Relaxed structures from a DFT study of these cases:
- bulk wurtzite Al0.67Sc0.33N; ordered alloy with zigzag chains of the rarer cation, stress-free
- bulk fluorite-type NiSi2; stress-free
- a shorted capacitor of wurtzite Al0.67Sc0.33N (0001) between Si-ended NiSi2(111) electrodes; 8 cation planes thick, ordered alloy with zigzag chains of the rarer cation, fluorite-type NiSi2 strained to fit the film, abrupt single-domain model

They can include metastable forms, forms that only their symmetry keeps from distorting, and reference structures, such as a clean host or a free molecule. Many lattices were held, and may come from another functional. Learned potentials proposed many of the starting structures, and made any amorphous part.

An electrode's bulk crystal (NiSi2), relaxed in r2SCAN+rVV10 with the lattice free:
{"group": "Fm-3m", "cell": {"a": 5.373}, "sites": [["Ni", "4a", 0, 0, 0], ["Si", "8c", 0.25, 0.25, 0.25]]}

A periodic stack of film and electrode (48 Al, 72 N, 21 Ni, 24 Sc and 42 Si atoms), relaxed in r2SCAN+rVV10 with its third lattice vector free:
207
Lattice="0 9.8101 0 -8.4546 4.9051 0 -3.016 2.7268 30.2057" pbc="T T T"
Al -5.46 6.451 0.014
Al -0.101 6.69 0.029
Al -5.845 12.944 0.04
N -6.439 4.878 0.054
N -2.759 1.751 1.719
N -8.319 7.948 1.776
N -2.69 8.075 1.782
N -5.429 6.739 1.851
N -5.811 9.781 1.913
N -8.353 11.694 1.888
N -5.542 12.811 1.878
N -2.981 4.858 2.018
N -8.596 14.78 2.086
Sc -0.855 4.917 2.21
Sc -6.453 4.89 2.272
Al -0.981 1.704 2.448
Al -3.78 3.184 2.443
Al -3.688 6.585 2.437
Al -6.564 8.095 2.429
Sc -3.727 9.802 2.378
Al -0.929 8.207 2.47
Al -6.602 11.444 2.485
N -1.054 1.818 4.312
N -3.838 3.09 4.315
N -3.793 6.693 4.318
N -6.652 8.017 4.306
N -1.009 8.062 4.345
N -6.647 11.541 4.355
N -6.395 4.894 4.526
N -0.781 4.913 4.488
N -3.617 9.804 4.496
Sc -2.854 4.883 4.794
Sc -8.482 14.753 4.795
Al -5.588 6.574 4.907
Al -8.439 8.149 4.91
Al -2.781 8.137 4.945
Sc -5.699 9.781 4.903
Al -8.443 11.488 4.917
Al -2.808 11.482 4.946
Al -5.613 13.016 4.919
N -5.525 6.694 6.793
N -8.352 8.028 6.795
N -2.72 8.042 6.818
N -8.359 11.591 6.805
N -2.723 11.575 6.817
N -5.533 12.919 6.805
N -2.95 4.898 6.98
N -5.766 9.801 7.027
N -8.579 14.724 6.98
Sc -6.491 4.903 7.29
Sc -0.866 4.905 7.312
Al -0.937 1.678 7.403
Al -3.757 3.221 7.405
Al -3.75 6.58 7.4
Al -6.578 8.117 7.415
Al -0.932 8.142 7.397
Sc -3.68 9.807 7.37
Al -6.581 11.488 7.411
N -1.018 1.78 9.284
N -3.83 3.119 9.285
N -3.824 6.684 9.281
N -6.65 8.023 9.289
N -1.013 8.039 9.28
N -6.651 11.583 9.287
N -6.414 4.902 9.477
N -9.237 9.809 9.488
N -3.61 9.808 9.527
Sc -2.876 4.899 9.808
Sc -5.705 9.805 9.833
Sc -8.504 14.72 9.804
Al -5.601 6.584 9.883
Al -8.427 8.121 9.887
Al -2.786 8.119 9.9
Al -8.43 11.5 9.88
Al -2.789 11.498 9.905
Al -5.609 13.026 9.88
N -5.513 6.692 11.757
N -8.336 8.018 11.76
N -2.704 8.018 11.778
N -8.348 11.608 11.753
N -2.709 11.599 11.783
N -5.531 12.917 11.754
N -2.951 4.893 11.976
N -5.77 9.805 12.026
N -8.59 14.727 11.978
Sc -6.478 4.903 12.246
Sc -9.294 9.811 12.245
Sc -3.655 9.806 12.275
Al -3.771 3.215 12.385
Al -9.388 6.604 12.39
Al -3.749 6.581 12.385
Al -6.573 8.096 12.392
Al -6.589 11.509 12.386
Al -9.383 13.036 12.383
N -3.868 3.105 14.268
N -9.471 6.732 14.274
N -3.81 6.678 14.266
N -6.641 7.972 14.276
N -6.685 11.616 14.265
N -9.458 12.944 14.262
N -6.388 4.903 14.362
N -9.191 9.813 14.366
N -3.578 9.807 14.463
Sc -5.704 9.808 14.642
Sc -2.821 4.873 14.709
Sc -8.463 14.747 14.709
Al -5.584 6.53 14.877
Al -2.772 8.12 14.851
Al -8.412 8.168 14.884
Al -8.459 11.481 14.876
Al -2.793 11.503 14.853
Al -5.653 13.055 14.875
N -2.924 4.822 16.808
N -5.476 6.6 16.784
N -2.703 8.03 16.752
N -8.315 8.094 16.786
N -5.783 9.783 16.751
N -8.442 11.594 16.778
N -2.755 11.61 16.753
N -5.656 12.932 16.779
N -8.582 14.817 16.82
Sc -3.736 9.805 17.103
Al -3.828 3.251 17.285
Al -3.64 6.487 17.299
Al -9.406 6.654 17.296
Al -6.502 8.122 17.273
Al -6.645 11.382 17.283
Al -9.367 13.142 17.298
Sc -9.367 9.809 17.527
Sc -6.574 4.907 17.56
Si -4.769 3.431 19.738
Si -2.494 6.292 19.67
Si -6.175 6.999 19.735
Si -9.734 7.601 19.715
Si -7.281 10.502 19.666
Si -8.516 13.886 19.741
Si -3.701 9.784 19.832
Ni -4.518 5.572 20.497
Ni -9.318 9.756 20.47
Ni -8.122 6.182 20.588
Ni -2.058 8.356 20.583
Ni -5.759 9.052 20.581
Ni -6.83 12.588 20.552
Ni -3.252 11.867 20.711
Si -4.1 7.663 21.229
Si -8.875 11.848 21.242
Si -2.87 4.192 21.295
Si -6.478 4.853 21.336
Si -7.764 8.313 21.302
Si -5.291 11.138 21.304
Si -10.122 15.345 21.365
Si -4.475 5.53 22.813
Si -9.31 9.74 22.804
Si -8.119 6.211 22.885
Si -5.747 9.035 22.851
Si -6.876 12.557 22.858
Si -10.52 13.268 22.853
Si -3.265 11.862 22.952
Ni -4.103 7.638 23.521
Ni -5.3 11.111 23.647
Ni -8.915 11.848 23.564
Ni -2.844 4.169 23.69
Ni -6.461 4.851 23.673
Ni -7.752 8.305 23.69
Ni -10.124 15.349 23.751
Si -2.473 6.284 24.469
Si -6.091 6.953 24.51
Si -3.697 9.707 24.491
Si -7.346 10.436 24.463
Si -4.862 13.212 24.481
Si -8.473 13.934 24.473
Si -9.734 7.636 24.653
Si -4.1 7.638 25.818
Si -6.378 4.835 26.046
Si -5.331 11.067 26.041
Si -8.948 11.903 25.976
Si -2.821 4.189 26.143
Si -10.118 15.352 26.145
Si -7.744 8.308 26.159
Ni -7.41 10.488 26.705
Ni -10.985 11.329 26.749
Ni -4.831 13.138 26.723
Ni -8.385 13.939 26.714
Ni -5.964 6.982 26.813
Ni -3.756 9.593 26.774
Ni -9.747 7.615 27.027
Si -4.399 5.384 27.694
Si -9.448 10.024 27.741
Si -6.816 12.502 27.711
Si -7.774 6.079 27.763
Si -5.986 9.127 27.774
Si -3.492 11.532 27.814
Si -10.337 13.554 27.811
N -4.272 4.894 29.407
N -7.203 5.737 29.429
N -6.599 9.313 29.509
N -9.633 10.505 29.481
N -9.886 14.184 29.48
N -3.906 11.068 29.558
N -6.667 12.493 29.554
Sc -5.816 7.411 30.005
Sc -8.772 12.45 29.994
Al -5.982 14.218 30.047
Sc -11.415 7.977 30.145
Al -5.725 10.912 30.118
Al -11.456 10.979 30.127
N -3.827 7.718 30.163
